Relaxed point defects in Sr4Bi2O (I4mm)

Each is one defect in a periodic cell, named by the atoms that it adds and removes. Nearby atoms may have rearranged, and its site needn't be the most stable one. Unless it was free, the lattice is the bulk crystal's, which may come from another functional.

One interstitial Cd atom (Bi16CdO8Sr32, charge +2), loosely relaxed in r2SCAN+rVV10:
57
Lattice="-9.9889 0 0 0 -9.9889 0 -4.9945 -4.9945 17.528" pbc="T T T"
Sr -9.752 -4.985 0.128
Sr -5.308 -4.981 0.108
Bi -2.54 -7.405 0.348
Bi -2.532 -2.563 0.346
Bi -7.526 -7.506 0.474
Bi -7.529 -2.459 0.475
O -10.049 -9.98 2.625
O -5.009 -9.98 2.643
Sr -2.534 -9.98 2.819
O -10.009 -4.986 2.811
Sr -2.535 -4.983 2.822
Sr -7.53 -9.978 2.86
Sr -10.016 -7.499 2.875
Sr -5.041 -7.497 2.879
O -5.051 -4.984 2.878
Sr -10.015 -2.473 2.872
Sr -5.042 -2.473 2.88
Sr -7.532 -4.984 3.026
Bi -7.532 -7.522 5.344
Bi -2.525 -7.516 5.263
Bi -2.523 -2.457 5.266
Bi -7.534 -2.449 5.345
Sr -10.041 -4.985 5.823
Sr -5.008 -4.984 5.781
Sr -10.027 -9.981 5.929
Sr -5.026 -9.98 5.922
Sr -2.543 -7.473 8.619
Sr -2.543 -2.486 8.623
Sr -7.531 -12.457 8.71
Sr -7.532 -7.491 8.698
Bi -10.067 -4.979 9.218
Bi -5.003 -4.983 9.214
Bi -10.059 -9.971 9.3
Bi -5.011 -9.969 9.295
Sr -7.534 -4.983 11.554
Sr -10.041 -12.481 11.707
Sr -5.023 -12.48 11.699
Sr -10.042 -7.47 11.708
Sr -5.023 -7.472 11.705
Sr -12.524 -4.983 11.712
O -7.53 -12.497 11.826
Sr -12.527 -9.977 11.758
Sr -7.531 -9.975 11.76
O -7.534 -7.456 11.846
O -12.528 -12.447 12.01
O -12.528 -7.507 12.016
Bi -10.065 -4.977 14.104
Bi -4.996 -4.981 14.1
Bi -9.966 -9.981 14.243
Bi -5.093 -9.973 14.245
Sr -7.535 -12.759 14.442
Sr -7.538 -7.192 14.439
Sr -12.526 -12.52 14.589
Sr -12.516 -7.432 14.589
Cd -7.525 -9.977 16.04
Sr -14.959 -14.968 17.512
Sr -10.089 -14.974 17.513

One interstitial Cd atom (Bi16CdO8Sr32), loosely relaxed in r2SCAN+rVV10:
57
Lattice="-9.9889 0 0 0 -9.9889 0 -4.9945 -4.9945 17.528" pbc="T T T"
Sr -4.992 -0.004 0.007
Sr -0.007 -0.004 0.012
Sr -9.816 -4.986 0.1
Sr -5.167 -4.998 0.1
Bi -2.508 -7.585 0.511
Bi -7.496 -7.535 0.518
Bi -7.491 -2.455 0.514
Bi -2.499 -2.402 0.512
O -9.978 -4.996 2.766
O -5.008 -4.994 2.766
O -9.986 -9.988 2.889
Sr -7.495 -9.992 2.941
O -5.002 -9.99 2.917
Sr -10 -7.495 2.918
Sr -4.986 -7.498 2.924
Sr -2.499 -4.995 2.852
Sr -9.997 -2.494 2.917
Sr -4.987 -2.493 2.918
Sr -2.498 -9.991 2.975
Sr -7.491 -4.994 2.975
Bi -7.493 -7.485 5.349
Bi -2.496 -7.469 5.341
Bi -2.495 -2.527 5.338
Bi -7.493 -2.509 5.35
Sr -9.987 -9.99 5.862
Sr -4.992 -9.99 5.857
Sr -10.005 -4.997 5.915
Sr -4.976 -5 5.914
Sr -7.495 -12.466 8.781
Sr -12.485 -7.491 8.768
Sr -7.494 -7.515 8.785
Sr -2.498 -2.505 8.767
Bi -9.969 -9.992 9.215
Bi -5.018 -9.992 9.215
Bi -9.979 -4.998 9.224
Bi -5.008 -4.998 9.223
O -12.487 -12.495 11.41
O -12.484 -7.487 11.413
Sr -10.007 -12.481 11.627
O -7.492 -12.495 11.555
Sr -4.979 -12.48 11.629
Sr -12.487 -9.99 11.561
Sr -10.002 -7.504 11.628
O -7.49 -7.488 11.561
Sr -4.977 -7.502 11.628
Sr -12.487 -4.996 11.605
Sr -7.492 -4.996 11.562
Sr -7.491 -9.993 11.702
Bi -10.081 -10.001 14.05
Bi -4.894 -9.99 14.049
Bi -10.029 -5.005 14.073
Bi -4.95 -4.998 14.075
Sr -7.498 -12.665 14.556
Sr -7.482 -7.321 14.559
Sr -12.485 -12.478 14.686
Sr -12.481 -7.512 14.689
Cd -7.49 -9.989 16.046

One interstitial Cd atom (Bi16CdO8Sr32, charge +1, atomic moments summing to 0.5 μB), loosely relaxed in r2SCAN+rVV10:
57
Lattice="-9.9889 0 0 0 -9.9889 0 -4.9945 -4.9945 17.528" pbc="T T T"
Bi -7.491 -7.448 0.409
Bi -7.492 -2.541 0.41
Bi -2.498 -7.427 0.457
Bi -2.499 -2.56 0.458
O -9.991 -9.988 2.621
O -4.988 -9.99 2.626
Sr -7.49 -9.99 2.818
Sr -2.495 -9.989 2.813
Sr -7.491 -4.996 2.795
Sr -9.985 -7.505 2.864
Sr -4.995 -7.505 2.866
Sr -9.985 -2.484 2.864
Sr -4.995 -2.486 2.865
Sr -2.496 -4.996 2.986
O -9.963 -4.996 3.137
O -5.017 -4.995 3.143
Bi -7.491 -7.584 5.294
Bi -7.488 -2.41 5.295
Bi -2.497 -7.579 5.351
Bi -2.489 -2.416 5.352
Sr -9.727 -4.993 5.674
Sr -5.254 -5 5.678
Sr -9.956 -9.989 5.927
Sr -5.021 -9.992 5.927
Cd -2.496 -4.997 7.199
Sr -7.494 -7.501 8.749
Sr -7.49 -12.477 8.752
Sr -12.487 -12.277 8.853
Sr -12.49 -7.702 8.852
Bi -9.967 -9.989 9.24
Bi -5.019 -9.991 9.238
Bi -9.992 -4.99 9.156
Bi -4.995 -4.996 9.155
O -7.492 -12.5 11.446
O -7.493 -7.48 11.437
O -12.488 -12.477 11.535
O -12.487 -7.506 11.534
Sr -9.978 -12.496 11.619
Sr -5.006 -12.495 11.62
Sr -7.492 -9.99 11.608
Sr -9.979 -7.484 11.618
Sr -5.006 -7.486 11.615
Sr -12.488 -4.996 11.571
Sr -7.491 -4.996 11.617
Sr -12.487 -9.991 11.713
Bi -9.967 -9.992 14.035
Bi -5.014 -9.991 14.037
Bi -9.978 -4.998 14.059
Bi -5.002 -4.999 14.059
Sr -12.484 -12.528 14.592
Sr -12.485 -7.457 14.592
Sr -7.49 -12.511 14.651
Sr -7.49 -7.472 14.654
Sr -9.973 -9.989 17.349
Sr -5.015 -9.988 17.349
Sr -9.989 -4.996 17.525
Sr -4.992 -4.994 17.523
